Relaxed crystal structures

SrZnSbF (P4/nmm), relaxed in r2SCAN+rVV10:
{"group": "P4/nmm", "origin": 2, "cell": {"a": 4.279, "c": 9.367}, "sites": [["Sr", "2c", 0.25, 0.25, 0.3615], ["Zn", "2a", 0.75, 0.25, 0], ["Sb", "2c", 0.25, 0.25, 0.821], ["F", "2b", 0.75, 0.25, 0.5]]}

BaMgBiSb (P4/nmm), relaxed in r2SCAN+rVV10:
{"group": "P4/nmm", "origin": 2, "cell": {"a": 4.628, "c": 12.397}, "sites": [["Ba", "2c", 0.25, 0.25, 0.2719], ["Mg", "2a", 0.75, 0.25, 0], ["Sb", "2c", 0.25, 0.25, 0.8609], ["Bi", "2b", 0.75, 0.25, 0.5]]}

BaHgSbF (P4/nmm), relaxed in r2SCAN+rVV10:
{"group": "P4/nmm", "origin": 2, "cell": {"a": 4.669, "c": 9.269}, "sites": [["Ba", "2c", 0.25, 0.25, 0.3582], ["Hg", "2a", 0.75, 0.25, 0], ["Sb", "2c", 0.25, 0.25, 0.8085], ["F", "2b", 0.75, 0.25, 0.5]]}

RaMgBiSb (P4/nmm), relaxed in r2SCAN+rVV10:
{"group": "P4/nmm", "origin": 2, "cell": {"a": 4.673, "c": 12.776}, "sites": [["Ra", "2c", 0.25, 0.25, 0.2718], ["Mg", "2a", 0.75, 0.25, 0], ["Sb", "2c", 0.25, 0.25, 0.867], ["Bi", "2b", 0.75, 0.25, 0.5]]}
